Relaxed structures from a DFT study of these cases:
- a Si dangling bond (backed by two Ge and one Si) with P in place of the Si near the interface of HfO2/SiO2 on Si0.75Ge0.25(001) strained to Si
- a Si dangling bond (backed by two Ge and one Si) near the interface of HfO2/SiO2 on Si0.75Ge0.25(001) strained to Si

They can include metastable forms and reference structures, such as a clean host or a free molecule. Learned potentials proposed many of the starting structures, and made any amorphous part.

A periodic cell (Ge22H3Hf33O130PSi99, charge -2), relaxed in r2SCAN:
288
Lattice="10.8885 0 0 0 10.8885 0 1.0626 -0.3853 38.1647" pbc="T T T"
O 2.824 2.777 0.093
O 8.326 8.11 0.139
Si 4.034 3.873 0.248
Si 9.475 9.266 0.225
Si 1.58 1.752 0.347
P 9.146 3.561 0.331
Si 2.002 7.07 0.307
Si 4.08 9.386 0.303
Si 7.222 6.951 0.423
Si 7.558 1.872 0.552
Si 0.247 8.134 1.511
Ge 2.823 0.058 1.56
Si 8.514 0.056 1.644
Si 5.675 2.792 1.619
Ge 5.596 8.16 1.648
Ge 10.866 2.753 1.733
Ge 8.312 5.292 1.713
Si 3.054 5.515 1.654
Si 4.3 1.373 2.943
Si 9.809 6.749 2.941
Ge 1.51 4.21 2.975
Si 1.517 9.517 2.986
Ge 7.012 9.617 2.98
Si 4.327 6.803 3.13
Si 9.75 1.282 3.195
Si 6.899 4.082 3.161
Ge 2.904 2.725 4.336
Ge 8.394 8.127 4.327
Si 5.604 0.042 4.38
Si 8.332 2.7 4.436
Si 0.189 5.503 4.441
Si 2.906 8.196 4.38
Si 5.641 5.476 4.522
Si 0.259 10.839 4.469
Si 1.58 1.357 5.809
Si 6.964 1.358 5.766
Si 4.24 4.098 5.773
Si 9.723 4.09 5.786
Si 1.556 6.847 5.76
Si 7.031 6.823 5.832
Si 4.278 9.55 5.778
Si 9.738 9.499 5.759
Ge 8.351 -0.016 7.122
Si 0.2 2.723 7.149
Ge 5.59 2.711 7.136
Si 2.958 0.043 7.164
Ge 2.896 5.472 7.153
Si 8.4 5.47 7.165
Ge 11.058 8.14 7.165
Si 5.649 8.188 7.158
Si 9.733 1.352 8.511
Si 1.53 4.097 8.541
Ge 6.984 4.117 8.531
Si 4.314 6.806 8.534
Ge 1.561 9.562 8.539
Si 4.286 1.362 8.588
Si 9.717 6.787 8.596
Si 7 9.528 8.556
Si 5.684 0.019 9.919
Si 11.026 -0.003 9.895
Ge 8.351 2.681 9.927
Si 2.942 2.788 9.889
Si 11.087 5.438 9.935
Si 5.622 5.465 9.93
Ge 2.96 8.158 9.94
Si 8.357 8.175 9.93
Si 1.544 1.387 11.12
Si 4.306 4.109 11.348
Si 9.694 4.101 11.269
Si 1.554 6.791 11.318
Si 6.978 6.819 11.275
Si 4.371 9.547 11.277
Si 9.69 9.54 11.341
Si 6.996 1.326 11.386
Ge 2.952 0.094 12.486
Ge 11.046 2.646 12.528
Si 5.654 2.719 12.739
Si 2.973 5.524 12.689
Ge 8.327 5.46 12.67
Ge 5.674 8.177 12.735
Si 11.089 8.171 12.66
Si 8.334 -0.034 12.781
Ge 1.558 4.058 13.869
Si 1.638 9.585 13.861
Si 4.281 1.318 14.055
Si 9.765 1.304 14.055
Si 6.978 4.089 14.143
Si 9.739 6.832 14.057
Si 4.231 6.899 14.179
Ge 7.034 9.509 14.335
Si 2.638 2.488 15.212
Si 10.91 5.196 15.209
Si 0.543 0.166 15.285
Si 8.706 2.959 15.301
Si 3.255 8.764 15.334
Si 5.84 5.744 15.431
Si 5.049 10.406 15.373
Si 8.254 7.816 15.607
O 1.566 1.365 15.737
O 9.811 4.089 15.797
O 7.062 6.735 15.884
H 0.785 5.808 16.32
O 8.167 2.191 16.649
O 3.068 3.28 16.571
O 11.187 10.243 16.705
H 5.29 -0.05 16.782
O 2.477 8.648 16.819
O 5.13 5.383 16.863
O 8.902 8.05 17.114
Si 1.277 9.359 17.67
Si 2.599 3.358 18.113
O 6.477 3.528 18.077
Si 7.865 2.697 18.152
O 1.075 3.954 18.238
O 10.044 5.892 18.17
Si 5.318 4.638 18.271
Si 9.793 7.484 18.351
O 11.222 8.242 18.373
O 9.232 3.446 18.652
O 2.691 1.885 18.75
O 3.829 4.204 18.786
Si 10.509 4.468 18.807
O 1.957 10.252 18.844
O 7.471 1.47 19.107
O 5.942 5.564 19.451
Si 2.074 0.742 19.693
O 9.013 7.724 19.788
O 0.573 1.266 20.062
O 6.675 10.051 20.133
Si 7.543 0.524 20.402
O 10.727 4.707 20.383
O 9.139 0.233 20.591
O 2.932 0.562 21.047
Si 6.386 5.171 20.962
Si 10.391 1.016 21.219
O 7.831 4.513 21.233
Si 9.202 7.972 21.383
Hf 6 8.782 21.466
O 5.284 4.142 21.599
O 6.385 6.64 21.673
O 10.373 8.931 21.749
O 7.093 1.193 21.793
O 3.254 5.738 21.843
Hf 9.717 4.447 21.993
O 4.144 8.212 22.022
O 10.027 2.4 22.06
O 9.323 6.561 22.237
O 7.861 8.551 22.208
O 2.852 3.129 22.334
O 1.55 7.677 22.32
Si 3.894 4.346 22.367
O 11.03 0.261 22.506
Si 3.017 7.172 22.535
O 5.422 10.244 22.729
Hf 3.155 1.027 22.969
O 11.287 4.796 23.311
Hf 0.695 9.22 23.289
O 2.585 9.939 23.443
Hf 7.58 6.626 23.495
Hf 6.603 0.833 23.689
O 4.938 1.947 23.713
O 1.575 1.801 23.897
O 3.849 4.573 24.028
O 6.463 5 23.988
Hf 10.43 1.527 24.126
O 8.853 4.857 24.116
O 8.409 1.981 24.163
O 3.35 7.197 24.208
O 5.88 7.607 24.197
Hf 1.845 3.808 24.345
Hf 4.437 9.195 24.292
O 11.457 7.819 24.824
Hf 10.427 6.02 24.898
O 8.727 7.448 24.946
O 10.638 10.591 24.905
O 6.206 10.14 25.062
O 3.708 0.334 25.195
Hf 7.487 3.595 25.178
Hf 5.037 5.922 25.154
O 10.988 3.066 25.426
O 1.377 5.476 25.628
O 6.576 1.671 25.7
Hf 4.517 2.2 25.836
O 2.691 3.015 26.088
O 5.581 4.018 26.115
Hf 2.148 7.314 26.181
O 3.71 8.762 26.193
O 6.693 6.282 26.488
O 3.753 6.024 26.678
O 8.586 9.778 26.685
O 9.791 5.998 26.774
Hf 6.771 -0.239 26.926
Hf 8.291 7.603 26.942
O 1.447 0.774 27.026
O 1.273 9.119 27.033
Hf 10.506 10.413 26.958
O 7.992 3.762 27.067
Hf 3.026 10.48 27.055
O 9.919 1.451 27.201
Hf 0.933 2.712 27.326
O 4.714 0.897 27.503
O 6.511 8.8 27.731
Hf 6.504 4.923 28.054
O 1.932 6.901 28.237
O 9.97 7.958 28.175
O 7.268 1.137 28.356
O 10.38 3.917 28.37
Hf 8.867 2.496 28.536
O 2.224 3.8 28.495
O 4.883 3.722 28.663
Hf 3.385 5.47 28.665
O 8.02 6.18 28.715
Hf 9.951 5.86 28.906
O 5.222 6.408 29.016
O 2.759 9.723 29.03
O 10.611 10.337 29.045
Hf 0.83 8.516 29.14
Hf 5.585 1.892 29.336
O 0.914 1.873 29.521
O 7.291 3.475 29.561
Hf 5.771 8.338 29.556
O 5.404 10.489 29.812
O 3.72 1.511 30.041
O 11.053 6.946 30.277
O 9.267 1.88 30.436
Hf 2.352 2.974 30.365
O 7.384 8.233 30.547
O 2.889 5.126 30.55
Hf 3.6 10.368 30.675
Hf 10.89 0.494 30.75
O 9.534 4.657 30.917
O 4.403 8.482 31.059
O 0.912 9.364 31.054
O 5.847 2.501 31.395
Hf 7.92 3.242 31.552
O 1.946 0.859 31.755
O 1.054 3.685 31.828
Si 10.573 4.499 32.136
Si 7.71 8.414 32.118
O 3.507 3.386 32.229
O 7.061 4.929 32.227
Hf 11.16 7.872 32.309
O 2.388 7.217 32.424
O 9.168 7.841 32.375
O 9.879 0.104 32.452
O 7.466 9.954 32.519
Hf 2.51 5.186 32.623
Si 4.834 2.6 32.674
O 7.804 1.711 32.794
O 11.236 5.818 32.782
O 6.496 7.592 32.922
O 3.199 9.841 32.867
O 4.255 1.116 33.038
Si 8.412 0.259 33.112
Si 2.74 0.482 33.149
O 4.72 5.947 33.104
Hf 4.047 7.957 33.125
Si 6.371 5.938 33.249
O 9.768 3.597 33.251
O 5.438 3.308 34.015
O 11.184 8.73 34.098
O 1.904 0.804 34.454
O 2.435 5.191 34.583
O 8.276 0.093 34.739
O 7.192 5.831 34.655
Si 9.981 3.454 34.922
O 3.407 7.605 34.978
O 11.499 2.893 35.266
O 8.75 2.55 35.404
O 9.653 4.939 35.449
O 9.243 7.48 35.398
O 3.48 2.537 35.486
Si 5.107 2.793 35.549
Si 10.745 8.141 35.531
Si 1.947 1.96 35.606
Si 8.484 6.065 35.629
Si 2.43 6.442 35.609
O 6.19 1.562 35.692
Si 7.811 1.269 35.753
O 11.81 6.974 35.87
O 5.428 3.791 36.797
O 10.804 9.202 36.786
O 1.875 1.228 37.044
O 2.836 5.869 37.073
O 7.851 5.989 37.117
O 8.172 0.85 37.257
H 5.799 9.579 37.263
O 4.026 7.912 37.968

A periodic cell (Ge22H3Hf33O130PSi99, charge -1, net moment 1 μB), relaxed in r2SCAN:
288
Lattice="10.8885 0 0 0 10.8885 0 1.0626 -0.3853 38.1647" pbc="T T T"
O 2.821 2.778 0.089
O 8.324 8.111 0.134
Si 4.032 3.871 0.243
Si 9.473 9.266 0.219
Si 1.576 1.753 0.34
P 9.145 3.566 0.32
Si 1.999 7.069 0.302
Si 4.074 9.386 0.291
Si 7.221 6.951 0.414
Si 7.557 1.874 0.545
Si 0.243 8.136 1.506
Ge 2.821 0.057 1.552
Si 8.512 0.056 1.639
Si 5.673 2.791 1.615
Si 3.053 5.514 1.649
Ge 5.593 8.161 1.638
Ge 10.863 2.757 1.725
Ge 8.312 5.292 1.705
Si 4.295 1.374 2.936
Si 9.805 6.751 2.935
Ge 1.506 4.211 2.968
Si 1.514 9.52 2.979
Ge 7.006 9.618 2.97
Si 4.324 6.806 3.122
Si 9.747 1.286 3.187
Si 6.898 4.085 3.153
Ge 2.901 2.729 4.33
Ge 8.389 8.133 4.32
Si 5.601 0.042 4.375
Si 8.329 2.705 4.433
Si 0.187 5.504 4.436
Si 2.903 8.199 4.375
Si 5.638 5.478 4.517
Si 0.255 10.842 4.465
Si 1.577 1.362 5.803
Si 6.961 1.361 5.76
Si 4.235 4.1 5.767
Si 9.72 4.093 5.781
Si 1.554 6.849 5.755
Si 7.029 6.827 5.826
Si 9.732 9.502 5.753
Si 4.275 9.551 5.772
Ge 8.348 -0.013 7.12
Ge 5.587 2.714 7.132
Si 11.085 2.727 7.148
Si 2.955 0.045 7.161
Ge 2.894 5.475 7.151
Si 8.397 5.473 7.163
Ge 11.055 8.143 7.161
Si 5.647 8.192 7.157
Si 9.728 1.357 8.509
Si 1.528 4.1 8.539
Ge 6.98 4.119 8.527
Si 4.309 6.811 8.532
Ge 1.557 9.565 8.534
Si 4.282 1.367 8.584
Si 9.713 6.792 8.592
Si 6.997 9.531 8.554
Si 5.681 0.024 9.919
Si 11.024 0 9.896
Ge 8.346 2.688 9.926
Si 2.937 2.791 9.889
Si 11.084 5.442 9.934
Si 5.619 5.467 9.93
Ge 2.954 8.165 9.939
Si 8.352 8.18 9.93
Si 1.54 1.392 11.12
Si 4.3 4.112 11.347
Si 9.69 4.106 11.268
Si 1.55 6.797 11.316
Si 6.974 6.824 11.275
Si 9.686 9.543 11.34
Si 4.365 9.553 11.275
Si 6.992 1.333 11.384
Ge 2.948 0.1 12.488
Ge 11.043 2.652 12.53
Si 5.65 2.724 12.742
Si 2.967 5.528 12.69
Ge 8.324 5.467 12.672
Ge 5.67 8.182 12.735
Si 11.085 8.175 12.663
Si 8.328 -0.029 12.783
Ge 1.552 4.064 13.872
Si 1.634 9.59 13.861
Si 4.277 1.324 14.057
Si 9.759 1.312 14.056
Si 6.974 4.095 14.143
Si 9.734 6.84 14.061
Si 4.227 6.903 14.178
Ge 7.027 9.515 14.335
Si 2.632 2.494 15.215
Si 10.906 5.203 15.214
Si 0.538 0.172 15.285
Si 8.701 2.965 15.305
Si 3.249 8.766 15.336
Si 5.835 5.749 15.432
Si 5.043 10.411 15.379
Si 8.246 7.824 15.611
O 1.561 1.369 15.741
O 9.806 4.096 15.8
O 7.056 6.742 15.886
H 0.78 5.814 16.325
O 3.064 3.289 16.571
O 8.161 2.198 16.652
O 11.178 10.244 16.701
H 5.281 -0.046 16.789
O 2.468 8.647 16.817
O 5.125 5.388 16.863
O 8.891 8.061 17.118
Si 1.268 9.36 17.665
Si 2.593 3.37 18.111
O 6.471 3.534 18.084
Si 7.861 2.706 18.154
O 1.068 3.965 18.234
O 10.032 5.902 18.172
Si 5.312 4.645 18.272
Si 9.783 7.493 18.352
O 11.213 8.248 18.376
O 9.227 3.455 18.656
O 2.681 1.897 18.75
O 3.823 4.213 18.789
Si 10.503 4.478 18.803
O 1.95 10.258 18.834
O 7.473 1.478 19.111
O 5.937 5.575 19.449
Si 2.059 0.748 19.679
O 9.007 7.736 19.792
O 11.445 1.268 20.051
O 6.664 10.065 20.145
Si 7.531 0.541 20.41
O 10.727 4.716 20.381
O 9.122 0.242 20.624
O 2.917 0.563 21.035
Si 6.383 5.181 20.958
Si 10.389 1.024 21.222
O 7.828 4.526 21.237
Si 9.196 7.983 21.385
Hf 5.997 8.789 21.468
O 5.282 4.149 21.596
O 6.379 6.65 21.672
O 7.064 1.216 21.796
O 3.249 5.75 21.83
O 10.363 8.945 21.761
Hf 9.716 4.456 21.985
O 4.146 8.223 22.046
O 10.03 2.408 22.067
O 9.321 6.571 22.239
O 7.854 8.56 22.214
O 2.848 3.135 22.328
O 1.547 7.688 22.319
Si 3.888 4.356 22.354
O 11.049 0.274 22.502
Si 3.012 7.177 22.536
O 5.4 10.263 22.735
Hf 3.141 1.026 22.943
O 11.288 4.806 23.309
Hf 0.692 9.227 23.292
Hf 7.579 6.626 23.492
O 2.585 9.947 23.451
Hf 6.58 0.845 23.687
O 4.901 1.946 23.735
O 1.588 1.808 23.899
O 3.84 4.589 24.014
O 6.466 4.999 23.985
Hf 10.434 1.534 24.122
O 8.856 4.858 24.115
O 8.407 1.975 24.166
O 3.345 7.199 24.211
O 5.879 7.606 24.204
Hf 1.843 3.821 24.337
Hf 4.439 9.189 24.288
O 11.458 7.822 24.827
Hf 10.426 6.025 24.896
O 8.725 7.445 24.948
O 10.636 10.596 24.899
Hf 5.038 5.916 25.15
O 6.216 10.143 25.053
O 3.712 0.329 25.219
Hf 7.498 3.599 25.177
O 10.996 3.067 25.423
O 1.377 5.475 25.629
O 6.577 1.668 25.701
Hf 4.534 2.19 25.87
O 2.711 3.007 26.066
O 5.583 4.005 26.098
Hf 2.154 7.311 26.176
O 3.713 8.765 26.192
O 6.697 6.269 26.489
O 3.756 6.017 26.672
O 8.599 9.767 26.683
O 9.787 5.992 26.772
Hf 6.81 -0.246 26.917
Hf 8.296 7.584 26.945
O 1.454 0.77 27.016
O 1.28 9.116 27.032
Hf 10.518 10.414 26.956
O 7.993 3.754 27.069
Hf 3.021 10.469 27.066
O 9.922 1.448 27.197
Hf 0.938 2.71 27.323
O 4.695 0.889 27.511
O 6.495 8.814 27.723
Hf 6.509 4.914 28.059
O 1.944 6.9 28.234
O 9.972 7.945 28.179
O 7.265 1.132 28.35
O 10.387 3.911 28.365
Hf 8.875 2.491 28.542
O 2.238 3.788 28.483
O 4.902 3.681 28.632
Hf 3.383 5.467 28.66
O 8.021 6.173 28.716
Hf 9.954 5.852 28.916
O 5.225 6.393 29.013
O 2.769 9.719 29.032
O 10.617 10.331 29.038
Hf 0.832 8.508 29.142
Hf 5.597 1.88 29.365
O 0.919 1.866 29.51
O 7.3 3.467 29.567
Hf 5.768 8.333 29.557
O 5.41 10.489 29.823
O 3.725 1.507 30.049
O 11.065 6.934 30.273
O 9.275 1.873 30.434
Hf 2.353 2.968 30.365
O 2.898 5.111 30.542
O 7.385 8.229 30.537
Hf 3.604 10.364 30.685
Hf 10.895 0.487 30.751
O 9.541 4.657 30.907
O 4.404 8.475 31.053
O 0.913 9.358 31.05
O 5.851 2.495 31.4
Hf 7.93 3.239 31.563
O 1.946 0.853 31.753
O 1.056 3.681 31.822
Si 10.577 4.498 32.131
Si 7.713 8.405 32.111
O 3.507 3.378 32.228
O 7.061 4.923 32.221
Hf 11.164 7.867 32.312
O 9.883 0.095 32.447
O 2.393 7.211 32.418
O 9.171 7.831 32.362
O 7.471 9.946 32.513
Hf 2.516 5.181 32.624
Si 4.833 2.593 32.678
O 7.807 1.7 32.789
O 11.239 5.814 32.78
O 6.496 7.585 32.911
O 3.198 9.834 32.863
O 4.255 1.107 33.033
Si 8.415 0.249 33.11
Si 2.738 0.476 33.15
O 4.719 5.94 33.099
Hf 4.049 7.95 33.128
O 9.761 3.595 33.238
Si 6.37 5.932 33.245
O 5.439 3.303 34.014
O 11.184 8.728 34.094
O 1.902 0.797 34.452
O 2.434 5.186 34.58
O 7.19 5.828 34.649
O 8.277 0.086 34.735
Si 9.978 3.45 34.913
O 3.406 7.597 34.975
O 11.497 2.891 35.252
O 8.748 2.546 35.392
O 9.652 4.936 35.436
O 9.243 7.478 35.39
O 3.479 2.533 35.479
Si 5.106 2.787 35.548
Si 10.743 8.139 35.528
Si 1.944 1.958 35.6
Si 8.484 6.063 35.621
Si 2.427 6.436 35.607
Si 7.811 1.264 35.746
O 6.189 1.557 35.688
O 11.808 6.971 35.865
O 5.428 3.787 36.794
O 10.803 9.202 36.781
O 1.869 1.231 37.039
O 2.833 5.863 37.071
O 7.853 5.986 37.11
O 8.174 0.851 37.251
H 5.793 9.579 37.251
O 4.02 7.911 37.96

A periodic cell (Ge22H3Hf33O130PSi99), relaxed in r2SCAN:
288
Lattice="10.8885 0 0 0 10.8885 0 1.0626 -0.3853 38.1647" pbc="T T T"
O 2.827 2.774 0.103
O 8.328 8.112 0.148
Si 4.038 3.868 0.233
Si 9.48 9.264 0.207
Si 1.579 1.751 0.329
P 9.153 3.568 0.314
Si 2.003 7.063 0.289
Si 4.078 9.385 0.279
Si 7.226 6.948 0.401
Si 7.563 1.871 0.533
Ge 2.825 0.055 1.544
Si 0.249 8.132 1.497
Si 8.518 0.052 1.631
Si 5.679 2.789 1.609
Si 3.058 5.51 1.641
Ge 5.596 8.159 1.627
Ge 10.867 2.756 1.717
Ge 8.318 5.29 1.696
Si 4.297 1.372 2.928
Si 9.807 6.752 2.927
Ge 1.511 4.207 2.958
Si 1.518 9.517 2.97
Ge 7.009 9.615 2.956
Si 6.904 4.084 3.144
Si 4.326 6.805 3.112
Si 9.749 1.288 3.178
Ge 2.904 2.73 4.324
Ge 8.391 8.136 4.313
Si 5.606 0.037 4.37
Si 8.332 2.706 4.431
Si 0.192 5.5 4.43
Si 2.905 8.198 4.371
Si 5.641 5.475 4.513
Si 0.255 10.841 4.463
Si 1.558 6.846 5.75
Si 9.731 9.502 5.75
Si 1.582 1.364 5.796
Si 6.965 1.358 5.755
Si 4.236 4.098 5.763
Si 9.724 4.09 5.776
Si 7.034 6.83 5.818
Si 4.279 9.546 5.766
Ge 8.349 -0.014 7.125
Ge 5.591 2.712 7.132
Si 2.959 0.04 7.161
Si 0.201 2.726 7.153
Ge 2.896 5.473 7.155
Si 8.4 5.469 7.165
Ge 11.058 8.141 7.16
Si 5.651 8.192 7.162
Si 9.727 1.359 8.515
Si 1.533 4.098 8.544
Ge 6.983 4.115 8.529
Si 4.307 6.813 8.537
Ge 1.558 9.562 8.533
Si 4.282 1.367 8.584
Si 9.714 6.794 8.595
Si 7.001 9.53 8.56
Si 5.682 0.024 9.931
Si 11.027 -0.004 9.905
Ge 8.346 2.692 9.937
Si 2.937 2.788 9.9
Si 11.085 5.441 9.946
Si 5.622 5.463 9.94
Ge 2.952 8.17 9.947
Si 8.351 8.177 9.942
Si 1.542 1.389 11.131
Si 9.689 4.105 11.279
Si 1.552 6.8 11.323
Si 6.975 6.822 11.287
Si 4.362 9.555 11.284
Si 6.992 1.338 11.393
Si 4.3 4.109 11.355
Si 9.687 9.538 11.35
Ge 2.947 0.099 12.507
Ge 11.045 2.652 12.545
Si 2.966 5.528 12.703
Ge 8.323 5.466 12.693
Ge 5.671 8.183 12.748
Si 11.087 8.174 12.68
Si 8.327 -0.03 12.797
Si 5.651 2.725 12.761
Ge 1.552 4.065 13.885
Si 1.635 9.588 13.877
Si 4.277 1.324 14.076
Si 9.758 1.311 14.068
Si 9.734 6.841 14.077
Si 6.973 4.094 14.165
Si 4.226 6.903 14.189
Ge 7.025 9.516 14.349
Si 2.632 2.497 15.234
Si 10.908 5.204 15.234
Si 0.536 0.169 15.303
Si 8.701 2.959 15.326
Si 3.248 8.763 15.357
Si 5.044 10.411 15.401
Si 5.83 5.75 15.452
Si 8.246 7.825 15.629
O 1.56 1.368 15.744
O 9.806 4.094 15.802
O 7.055 6.743 15.888
H 0.788 5.813 16.34
O 3.06 3.296 16.58
O 8.169 2.185 16.666
O 11.178 10.239 16.71
H 5.284 -0.044 16.808
O 2.464 8.643 16.828
O 5.109 5.404 16.875
O 8.892 8.064 17.125
Si 1.266 9.357 17.685
O 6.473 3.546 18.05
Si 2.59 3.372 18.126
Si 7.856 2.71 18.165
O 1.066 3.967 18.237
O 10.028 5.9 18.167
Si 5.311 4.647 18.281
Si 9.78 7.49 18.367
O 11.212 8.243 18.384
O 2.679 1.893 18.748
O 9.225 3.458 18.657
O 3.824 4.211 18.797
Si 10.5 4.48 18.814
O 1.952 10.259 18.841
O 7.446 1.495 19.126
O 5.946 5.571 19.452
Si 2.06 0.75 19.689
O 8.999 7.733 19.797
O 0.559 1.272 20.054
O 6.661 10.069 20.146
Si 7.526 0.544 20.417
O 10.726 4.725 20.385
O 9.121 0.253 20.607
O 2.922 0.563 21.039
Si 6.387 5.184 20.966
Si 10.385 1.028 21.222
O 7.831 4.526 21.237
Si 9.195 7.987 21.391
Hf 5.997 8.796 21.477
O 5.284 4.152 21.597
O 6.384 6.656 21.672
O 10.367 8.948 21.749
O 7.068 1.212 21.807
O 3.251 5.751 21.827
Hf 9.716 4.459 21.994
O 4.146 8.225 22.045
O 10.028 2.413 22.066
O 9.32 6.575 22.243
O 7.856 8.568 22.22
O 2.852 3.135 22.328
O 1.548 7.69 22.316
Si 3.889 4.359 22.355
O 11.039 0.275 22.502
Si 3.012 7.178 22.534
O 5.391 10.272 22.74
Hf 3.145 1.027 22.95
O 11.291 4.809 23.309
Hf 0.691 9.227 23.289
Hf 7.581 6.632 23.497
O 2.582 9.949 23.453
Hf 6.577 0.846 23.697
O 4.9 1.952 23.746
O 1.589 1.808 23.896
O 3.84 4.594 24.012
O 6.47 5.003 23.983
Hf 10.433 1.534 24.124
O 8.859 4.859 24.114
O 8.407 1.976 24.169
O 3.346 7.201 24.21
O 5.879 7.61 24.204
Hf 1.845 3.822 24.336
Hf 4.437 9.188 24.291
O 11.46 7.822 24.825
Hf 10.428 6.026 24.899
O 10.635 10.596 24.899
O 8.729 7.446 24.951
Hf 5.039 5.917 25.148
O 6.218 10.143 25.055
O 3.714 0.33 25.22
Hf 7.501 3.601 25.177
O 10.999 3.068 25.422
O 1.379 5.474 25.631
O 6.58 1.666 25.707
Hf 4.54 2.192 25.882
O 2.716 3.004 26.061
O 5.586 4.005 26.093
Hf 2.155 7.311 26.174
O 3.715 8.766 26.193
O 6.7 6.265 26.488
O 3.759 6.017 26.671
O 8.602 9.764 26.685
O 9.787 5.988 26.774
Hf 6.817 -0.251 26.92
Hf 8.298 7.581 26.947
O 1.455 0.77 27.013
O 1.28 9.114 27.031
Hf 10.52 10.414 26.954
O 7.995 3.751 27.07
Hf 3.019 10.468 27.067
O 9.923 1.447 27.195
Hf 0.939 2.709 27.321
O 4.691 0.883 27.513
O 6.494 8.811 27.721
Hf 6.511 4.911 28.059
O 1.944 6.897 28.233
O 9.973 7.939 28.182
O 7.266 1.127 28.352
O 10.389 3.908 28.366
Hf 8.877 2.488 28.541
O 2.242 3.784 28.48
O 4.906 3.665 28.62
Hf 3.381 5.466 28.655
O 8.022 6.17 28.717
Hf 9.955 5.848 28.916
O 5.225 6.385 29.013
O 2.771 9.714 29.029
O 10.618 10.328 29.037
Hf 0.833 8.506 29.14
Hf 5.6 1.874 29.368
O 0.921 1.862 29.51
O 7.301 3.463 29.568
Hf 5.771 8.326 29.556
O 5.409 10.48 29.822
O 3.729 1.502 30.055
O 11.067 6.932 30.276
O 9.276 1.87 30.435
Hf 2.356 2.962 30.362
O 2.902 5.106 30.54
O 7.388 8.226 30.537
Hf 10.897 0.484 30.748
Hf 3.605 10.358 30.681
O 9.542 4.654 30.907
O 0.918 9.355 31.048
O 4.405 8.468 31.053
O 5.856 2.488 31.402
Hf 7.933 3.234 31.56
O 1.948 0.85 31.754
O 1.059 3.68 31.82
Si 10.581 4.496 32.127
Si 7.715 8.404 32.109
O 3.51 3.375 32.228
O 7.065 4.919 32.222
Hf 11.165 7.863 32.303
O 9.886 0.09 32.447
O 2.395 7.208 32.418
O 9.172 7.831 32.367
O 7.47 9.944 32.513
Hf 2.519 5.178 32.617
Si 4.835 2.59 32.676
O 7.813 1.7 32.796
O 11.241 5.811 32.781
O 6.497 7.583 32.91
O 3.203 9.831 32.864
O 4.258 1.107 33.044
Si 8.419 0.246 33.107
Si 2.742 0.472 33.148
O 4.722 5.936 33.099
Hf 4.053 7.947 33.122
O 9.768 3.591 33.237
Si 6.372 5.93 33.24
O 5.442 3.301 34.013
O 11.195 8.722 34.093
O 1.906 0.794 34.453
O 2.432 5.179 34.579
O 7.193 5.827 34.647
O 8.283 0.082 34.735
Si 9.984 3.449 34.906
O 3.411 7.593 34.976
O 11.501 2.889 35.258
O 8.757 2.546 35.401
O 9.658 4.933 35.438
O 9.249 7.476 35.397
O 3.484 2.53 35.491
Si 5.111 2.784 35.541
Si 10.752 8.134 35.521
Si 1.947 1.958 35.593
Si 8.49 6.06 35.61
Si 2.431 6.432 35.598
Si 7.817 1.264 35.737
O 6.195 1.556 35.694
O 11.815 6.971 35.88
O 5.432 3.784 36.792
O 10.805 9.201 36.777
O 1.869 1.231 37.038
O 2.841 5.855 37.066
O 7.858 5.982 37.105
O 8.179 0.848 37.247
H 5.798 9.581 37.244
O 4.022 7.91 37.962
